Relaxed structures: Au3Ni on amorphous SiO2

The learned potential PET-MAD made the oxide and the electrode by melting and quenching. DFT then relaxed the atoms toward forces of 0.1 eV/Å.

A periodic stack of oxide and electrode (Au59Ni19O68Si34), relaxed in r2SCAN:
180
Lattice="10.5 0 0 0 10.5 0 0 0 25.2178" pbc="T T T"
Si 5.966 5.235 0.31
Si 3.228 6.334 0.411
O 8.344 3.026 0.478
O 2.384 4.975 0.76
O 4.775 10.137 0.807
Si 3.461 0.614 0.919
O 4.732 6.056 0.895
Si 10.238 7.49 0.91
O 7.345 10.297 0.888
O 0.049 5.907 1.031
O 8.617 7.622 0.955
O 0.309 3.217 1.227
O 2.737 7.633 1.203
O 2.154 10.222 1.237
O 7.157 5.34 1.404
Si 0.98 4.688 1.515
Si 9.323 2.715 1.725
Si 7.799 6.689 1.996
Si 2.041 8.822 2.018
O 3.6 1.729 2.099
O 0.473 8.371 2.082
O 9.176 1.137 2.193
Si 7.689 0.423 2.34
O 6.744 1.698 2.651
O 6.603 7.532 2.669
O 8.876 3.668 2.952
O 1.111 4.686 3.132
O 8.939 6.398 3.093
O 5.079 3.563 3.421
O 2.855 9.129 3.409
O 7.376 9.853 3.547
Si 3.889 2.396 3.555
O 2.871 6.619 3.81
Si 6.199 2.46 3.965
Si 6.726 8.412 4.016
O 2.508 2.787 4.296
Si 3.558 8.031 4.386
O 4.936 1.505 4.533
Si 1.3 3.852 4.512
Si 8.871 3.693 4.569
O 5.158 8.356 4.579
Si 9.078 6.647 4.674
O 7.46 2.888 4.915
O 10.383 3.143 4.952
O 0.149 7.05 4.952
O 7.867 7.723 5.006
Si 1.732 6.585 5.055
O 8.749 5.159 5.267
O 1.702 5.036 5.57
O 2.628 7.814 5.77
Au 4.481 1.668 7.277
Au 9.728 10.256 7.88
Au 1.815 0.729 7.988
Au 4.3 9.613 8.114
Au 7.068 9.805 8.146
Au 7.121 1.934 8.185
Au 4.247 4.238 8.172
Au 4.227 6.915 8.172
Au 1.656 3.366 8.27
Au 6.956 4.588 8.337
Au 9.62 7.612 8.289
Au 1.68 8.597 8.286
Au 9.639 4.909 8.42
Au 6.948 7.2 8.587
Au 1.692 5.98 8.815
Au 9.735 2.237 9.01
Ni 3.574 1.924 9.574
Ni 5.239 5.615 10.275
Au 5.467 0.333 10.475
Au 5.759 3.082 10.482
Ni 1.399 1.921 10.607
Ni 8.267 3.869 10.598
Au 5.013 8.158 10.575
Au 2.712 10.145 10.618
Ni 7.852 1.204 10.664
Au 10.201 10.345 10.666
Au 9.044 6.508 10.798
Au 3.044 4.13 10.895
Au 0.34 4.328 11.015
Au 1.087 7.855 10.986
Au 7.644 9.077 11.101
Ni 9.669 2.206 11.776
Au 3.427 6.57 12.178
Au 6.686 6.551 12.23
Au 3.899 1.77 12.351
Au 7.307 2.72 12.779
Au 5.076 4.429 12.862
Ni 6.232 0.447 12.955
Au 4.172 9.266 13.02
Au 1.25 9.88 12.968
Au 1.297 2.392 13.125
Au 0.943 6.117 13.094
Au 8.87 0.079 13.164
Au 8.868 4.921 13.263
Au 9.188 7.783 13.346
Ni 6.721 8.745 13.722
Ni 9.436 2.448 14.186
Ni 4.976 7.072 14.185
Ni 5.447 2.244 14.565
Au 3.132 0.672 14.847
Au 3.161 3.515 14.765
Ni 7.383 6.551 14.799
Ni 2.853 6.172 14.953
Ni 7.432 1.092 15.052
Au 0.512 4.342 15.054
Au 1.006 8.141 15.069
Ni 7.612 3.595 15.234
Ni 5.505 10.236 15.19
Au 0.362 0.603 15.259
Au 5.441 4.939 15.509
Ni 3.58 8.546 15.504
Au 8.382 9.064 15.72
Ni 5.983 8.128 16.012
Au 8.924 1.861 16.924
Au 4.886 1.485 17.041
Ni 6.948 0.007 17.328
Au 1.079 2.826 17.29
Au 9.302 4.573 17.256
Au 4.18 6.599 17.32
Au 9.782 7.267 17.335
Au 1.522 5.601 17.412
Au 7.169 6.383 17.386
Au 3.693 3.849 17.538
Au 2.354 0.44 17.566
Au 6.661 3.555 17.597
Au 1.958 8.268 17.709
Au 10.204 9.991 17.665
Au 4.675 9.291 17.883
O 6.982 10.496 19.341
O 8.797 1.838 19.822
O 5.938 7.348 19.838
O 1.167 2.055 20.012
Si 6.157 9.027 19.987
O 6.361 2.607 20.22
O 3.785 2.705 20.214
Si 7.332 1.3 20.309
O 0.808 5.838 20.483
Si 10.154 2.11 20.648
O 5.119 4.958 20.7
Si 5.098 3.355 20.927
Si 2.448 2.308 21.018
Si 5.845 6.358 21.146
O 7.38 8.799 21.218
O 5.222 9.772 21.183
O 10.003 3.601 21.313
Si 0.743 4.609 21.616
O 10.209 0.875 21.664
Si 1.028 6.932 21.713
O 2.524 7.497 21.65
O 2.023 3.646 21.848
O 7.276 5.846 21.752
O 7.237 0.796 21.861
O 2.76 1.061 21.988
O 0.051 8.176 22.022
Si 6.566 9.825 22.182
O 5.003 7.203 22.265
O 4.942 3.009 22.516
O 0.765 5.719 22.825
Si 3.586 7.737 22.847
Si 10.165 0.672 23.245
O 7.34 3.065 23.272
Si 7.852 5.958 23.266
O 3.396 9.301 23.33
Si 2.656 0.258 23.388
O 8.498 7.4 23.429
Si 9.73 8.394 23.416
O 9.177 9.923 23.551
O 1.089 0.123 23.739
O 9.794 2.132 23.838
Si 5.854 2.803 23.832
O 8.949 4.836 23.771
O 6.314 9.493 23.753
Si 8.678 3.272 24.13
O 3.221 6.735 24.067
O 6.547 5.93 24.204
O 5.885 1.355 24.476
O 3.235 1.171 24.621
O 0.196 8.056 24.682
O 5.468 3.77 25.073
Si 6.09 10.4 25.093

A periodic stack of oxide and electrode (Au59Ni19O68Si34), relaxed in r2SCAN:
180
Lattice="10.5 0 0 0 10.5 0 0 0 27.0668" pbc="T T T"
O 6.293 7.275 0.075
O 4.704 5.144 0.361
Si 2.976 8.281 0.452
Si 4.621 3.591 0.801
O 8.821 3.744 0.821
O 6.149 3.075 0.903
Si 10.21 4.598 0.934
Si 5.301 6.478 1.061
O 1.047 3.71 1.18
O 6.697 9.708 1.156
O 4.064 7.48 1.342
O 2.261 9.359 1.404
Si 7.599 3.029 1.631
O 7.992 1.476 1.79
O 1.896 1.41 1.973
O 3.639 3.474 2.096
Si 2.077 2.994 2.204
O 10.009 5.578 2.201
Si 7.519 0.018 2.286
O 6.171 6.038 2.356
O 8.829 9.645 2.613
Si 2.075 10.428 2.581
O 7.347 3.748 3.068
O 0.798 9.984 3.446
O 6.593 0.209 3.59
Si 6.846 5.207 3.579
O 3.326 10.492 3.61
O 1.678 3.399 3.713
Si 9.767 6.112 3.702
O 10.139 7.664 3.719
Si 9.914 9.234 3.726
O 8.2 5.93 4.123
O 4.324 7.352 4.284
O 5.673 5.059 4.707
O 0.325 5.418 4.716
O 10.025 1.712 4.787
Si 1.56 4.415 4.962
Si 3.415 0.244 5.21
Si 6.279 0.172 5.172
O 2.997 5.13 5.216
Si 4.391 5.95 5.166
O 9.365 9.672 5.193
O 4.873 0.951 5.464
O 6.035 9.106 5.59
Si 9.153 0.669 5.747
O 2.131 1.081 5.706
Si 4.655 8.242 5.652
O 7.559 0.876 5.93
Si 0.748 1.881 5.91
O 3.457 9.294 5.952
O 1.128 3.422 6.189
O 4.694 6.846 6.543
O 10.234 1.046 6.982
Au 8.926 6.533 8.616
Au 0.836 8.472 8.646
Au 5.222 0.97 8.811
Au 8.728 9.319 8.756
Au 1.005 5.711 8.88
Ni 10.174 0.965 8.961
Au 9.138 3.45 8.992
Au 2.275 0.315 9.162
Au 6.069 6.287 9.176
Ni 7.719 1.297 9.261
Au 1.345 3.005 9.339
Au 6.218 3.523 9.318
Au 6.051 8.964 9.251
Au 3.399 7.995 9.465
Au 3.608 5.08 9.594
Au 3.714 2.456 10.552
Au 8.002 5.215 10.806
Ni 8.043 7.87 10.79
Ni 4.225 10.072 10.825
Ni 10.394 1.621 11.152
Au 10.492 8.84 11.241
Au 8.344 0.022 11.342
Ni 8.217 2.692 11.37
Au 1.689 6.563 11.417
Au 10.495 4.17 11.6
Au 6.011 1.295 11.71
Au 4.663 6.821 11.827
Au 1.934 0.274 11.941
Ni 6.163 8.998 11.937
Ni 9.593 6.647 12.39
Au 5.975 4.133 12.531
Au 3.185 4.374 12.528
Ni 7.114 6.698 12.598
Ni 8.475 4.615 13.276
Au 3.849 9.117 13.27
Au 3.908 1.668 13.403
Au 8.377 8.699 13.472
Au 9.97 0.464 13.558
Au 1.163 2.607 13.594
Au 1.215 8.176 13.612
Au 7.703 2.206 13.872
Au 0.843 5.427 13.976
Au 6.222 10.219 14.257
Au 3.494 6.507 14.447
Ni 1.848 0.027 14.554
Au 6.19 5.91 14.74
Ni 4.522 3.939 14.809
Au 8.917 6.516 15.082
Au 9.637 3.815 15.446
Ni 5.374 1.812 15.573
Ni 3.969 10.397 15.603
Au 10.338 9.115 15.83
Au 2.736 2.04 15.925
Ni 2.521 8.519 15.904
Au 5.175 8.222 16.03
Ni 7.806 8.795 16.038
Au 0.057 1.359 16.157
Au 6.966 3.715 16.225
Au 2.425 4.725 16.225
Au 7.69 0.863 16.303
Au 0.682 6.694 16.786
Ni 4.677 5.752 16.95
Ni 4.557 3.31 17.2
Au 7.133 6.636 17.313
Au 1.627 10.028 17.905
Au 0.842 3.314 18.006
Au 9.238 5.156 18.053
Ni 9.256 7.909 18.052
Au 2.816 7.337 18.286
Au 4.262 9.781 18.313
Au 8.635 2.546 18.405
Au 6.918 9.367 18.444
Au 9.446 10.413 18.376
Au 6.005 1.582 18.556
Au 3.168 1.806 18.766
Au 6.178 4.438 18.848
Au 3.218 4.643 18.961
Au 5.299 7.119 19.241
O 9.967 7.588 19.936
O 0.366 2.147 20.697
O 10.422 4.93 20.871
O 1.14 9.916 21.006
Si 0.04 8.696 21.093
Si 9.848 6.407 21.163
Si 10.262 3.438 21.517
Si 1.023 0.952 21.623
O 9.178 9.335 21.688
O 8.708 3.152 21.755
O 8.356 6.297 21.794
O 0.344 7.381 22.068
O 2.36 1.684 22.217
O 6.139 2.964 22.336
O 3.206 7.01 22.418
O 6.008 7.425 22.506
O 7.798 0.765 22.577
Si 7.632 2.349 22.634
O 10.473 0.768 22.862
O 0.584 3.491 22.924
O 3.012 4.377 22.852
Si 9.11 10.394 22.9
Si 7.308 6.575 23.008
Si 2.126 3.034 23.144
Si 4.552 7.54 23.221
O 6.681 5.244 23.646
Si 2.96 5.835 23.58
Si 6.255 3.72 23.812
O 4.377 9.04 23.773
O 7.617 2.875 24.204
O 8.078 7.319 24.206
O 9.065 9.723 24.343
O 4.31 6.373 24.386
O 1.719 5.849 24.617
O 2.478 2.585 24.65
O 4.989 3.432 24.735
O 4.412 0.824 25.006
Si 9.027 8.292 25.071
O 10.495 7.675 25.224
Si 4.628 9.746 25.204
Si 3.939 2.326 25.286
O 6.148 9.471 25.675
Si 0.919 6.524 25.866
O 3.634 9.119 26.305
O 10.49 5.439 26.641
O 8.436 8.557 26.55
O 3.835 2.62 26.852
O 1.927 7.208 26.926
Si 6.884 8.76 26.927

A periodic stack of oxide and electrode (Au59Ni19O68Si34), relaxed in r2SCAN:
180
Lattice="10.5 0 0 0 10.5 0 0 0 27.9408" pbc="T T T"
O 4.88 2.225 0.053
Si 9.182 8.16 0.911
O 7.803 9.007 0.851
Si 6.362 9.68 1.061
O 2.923 0.928 1.187
Si 5.541 2.135 1.527
O 10.197 9.22 1.549
O 6.349 0.734 1.619
O 9.414 6.799 1.782
O 6.178 3.611 1.953
O 5.688 8.658 2.085
O 0.641 0.951 2.189
O 1.604 6.71 2.236
O 3.854 5.142 2.276
Si 2.183 1.3 2.597
O 4.328 2.407 2.664
Si 10.174 10.308 2.715
Si 0.095 6.313 2.799
Si 4.831 3.984 2.87
O 0.056 4.71 3.028
Si 2.97 6.303 3.033
O 8.718 0.407 3.18
O 1.816 2.759 3.266
O 3.958 7.503 3.474
Si 5.427 8.169 3.568
O 2.794 0.275 3.724
Si 0.498 3.45 3.954
O 0.31 9.667 4.049
O 9.628 2.615 4.189
O 10.286 7.013 4.222
O 6.543 7.167 4.237
O 5.068 4.345 4.405
O 2.396 5.762 4.416
Si 8.635 1.373 4.509
O 5.493 9.498 4.497
O 7.086 1.819 4.819
Si 3.06 0.357 5.326
O 4.207 1.528 5.404
O 1.049 3.837 5.447
Si 0.163 10.075 5.604
O 9.344 0.536 5.738
Si 1.932 5.145 5.812
Si 6.925 6.95 5.829
Si 10.134 7.127 5.822
Si 5.786 1.752 5.852
O 1.558 0.364 6.002
Si 4.991 4.531 6.017
O 8.529 6.788 6.099
Si 5.446 9.52 6.13
O 10.43 8.648 6.345
O 3.776 9.637 6.27
O 6.038 5.71 6.372
O 3.419 4.798 6.471
O 0.83 6.183 6.474
O 5.667 3.172 6.618
O 6.303 8.25 6.618
O 6.112 0.388 6.683
Ni 3.235 9.689 8.317
Au 4.228 4.448 9.134
Au 3.854 7.254 9.083
Au 4.054 1.476 9.175
Au 9.781 5.323 9.265
Au 9.473 2.672 9.37
Au 1.697 3.232 9.439
Au 9.093 7.898 9.391
Au 1.268 8.397 9.425
Au 5.533 9.511 9.446
Ni 1.589 0.632 9.613
Au 7.097 4.194 9.633
Au 9.573 0.026 9.684
Ni 1.788 5.87 9.844
Au 6.473 6.901 9.8
Au 7.048 1.409 9.964
Ni 3.282 9.742 10.651
Ni 5.187 2.888 10.993
Au 7.494 9.244 11.296
Ni 0.386 1.861 11.445
Au 3.157 4.587 11.642
Ni 0.477 7.079 11.65
Ni 5.29 0.456 11.688
Au 0.354 4.453 11.656
Au 8.491 6.339 11.698
Au 2.911 1.644 11.768
Au 3.058 7.383 11.762
Au 0.885 9.806 11.842
Au 6.042 5.052 12.107
Au 8.805 0.871 12.484
Ni 6.518 2.203 12.782
Au 5.732 7.79 12.873
Au 8.56 3.791 13.041
Ni 4.444 3.211 13.311
Au 3.645 9.657 13.289
Au 9.393 8.426 13.383
Ni 10.105 5.834 13.765
Au 6.66 10.225 13.893
Au 1.753 4.241 14.032
Au 4.09 5.891 14.018
Au 1.573 7.339 14.141
Au 0.02 2.089 14.27
Au 2.851 1.607 14.507
Ni 6.348 4.08 14.453
Au 7.67 6.45 14.485
Au 0.996 9.955 14.584
Ni 7.918 1.935 14.77
Ni 5.49 1.823 14.949
Au 8.941 10.01 15.633
Ni 9.821 7.265 15.826
Au 3.883 3.815 15.912
Au 9.313 4.499 15.919
Au 4.703 9.942 15.856
Au 3.432 7.585 16.16
Au 5.714 5.893 16.292
Ni 1.275 2.906 16.44
Au 1.407 5.586 16.368
Ni 6.855 0.677 16.62
Ni 9.401 1.975 16.632
Au 2.16 0.468 16.818
Au 6.826 3.248 16.781
Ni 4.528 1.695 17.14
Au 7.966 6.656 17.7
Au 0.178 9.261 17.792
Au 7.941 9.316 18.185
Au 5.441 7.847 18.383
Au 0.06 6.699 18.502
Au 2.914 3.691 18.591
Au 0.158 4.013 18.578
Au 2.893 9.006 18.598
Au 0.315 1.348 18.741
Au 8.072 1.516 18.84
Au 2.828 6.35 18.754
Au 5.54 10.459 18.881
Au 5.386 5.248 19.03
Au 8.008 4.271 19.077
Au 3.055 1.126 19.345
Au 5.507 2.623 19.354
O 9.132 9.32 20.659
O 1.512 8.593 21.284
O 7.103 7.777 21.491
Si 0.063 9.273 21.535
O 0.406 0.354 21.657
O 4.34 8.359 21.741
O 2.731 6.372 21.935
Si 8.252 8.83 21.973
Si 2.769 7.98 22.114
O 5.299 5.909 22.177
Si 5.671 7.5 22.232
O 1.022 2.732 22.547
O 9.711 8.504 22.747
O 3.314 4.041 22.818
Si 3.841 5.558 22.811
Si 0.528 1.257 22.968
O 7.468 9.817 23.022
Si 1.863 3.746 23.489
O 2.534 8.306 23.695
O 1.015 5.1 23.831
O 5.93 7.895 23.787
O 9.696 1.19 23.951
O 1.451 0.505 24.118
O 3.867 6.16 24.332
Si 6.773 9.157 24.355
O 2.138 3.033 24.905
Si 3.063 7.431 24.97
Si 0.155 0.535 25.148
O 9.899 6.786 25.088
O 5.729 10.128 25.122
Si 0.653 5.769 25.284
O 7.913 8.581 25.348
O 10.294 9.559 25.662
O 1.852 6.743 25.803
Si 9.417 8.182 25.794
O 3.888 8.403 25.96
O 0.318 1.683 26.296
Si 1.266 3.026 26.265
O 0.49 4.474 26.306
Si 4.646 9.795 26.302
O 3.561 0.487 26.559
O 9.505 7.768 27.344
O 2.357 2.805 27.431
O 5.51 9.625 27.649
Si 3.397 1.602 27.738
